Relaxed crystal structures

BaMn2O4 (P21/m), relaxed in r2SCAN:
{"group": "P2_1/m", "cell": {"a": 5.66, "b": 4.649, "c": 7.503, "beta": 100.89}, "sites": [["Ba", "2e", 0.2256, 0.25, 0.4078], ["Mn", "2e", 0.3486, 0.25, 0.8845], ["Mn", "2e", 0.8453, 0.25, 0.8955], ["O", "2e", 0.0442, 0.25, 0.7107], ["O", "2e", 0.1433, 0.25, 0.062], ["O", "2e", 0.5597, 0.25, 0.7094], ["O", "2e", 0.6381, 0.25, 0.0655]]}

BaMn2O4 (Pbcm), relaxed in r2SCAN:
{"group": "Pbcm", "cell": {"a": 3.517, "b": 10.553, "c": 9.982}, "sites": [["Ba", "4d", 0.6784, 0.3407, 0.25], ["Mn", "8e", 0.2014, 0.1005, 0.0693], ["O", "4c", 0.4333, 0.25, 0], ["O", "4d", 0.2029, 0.1528, 0.25], ["O", "8e", 0.2088, 0.4829, 0.0976]]}
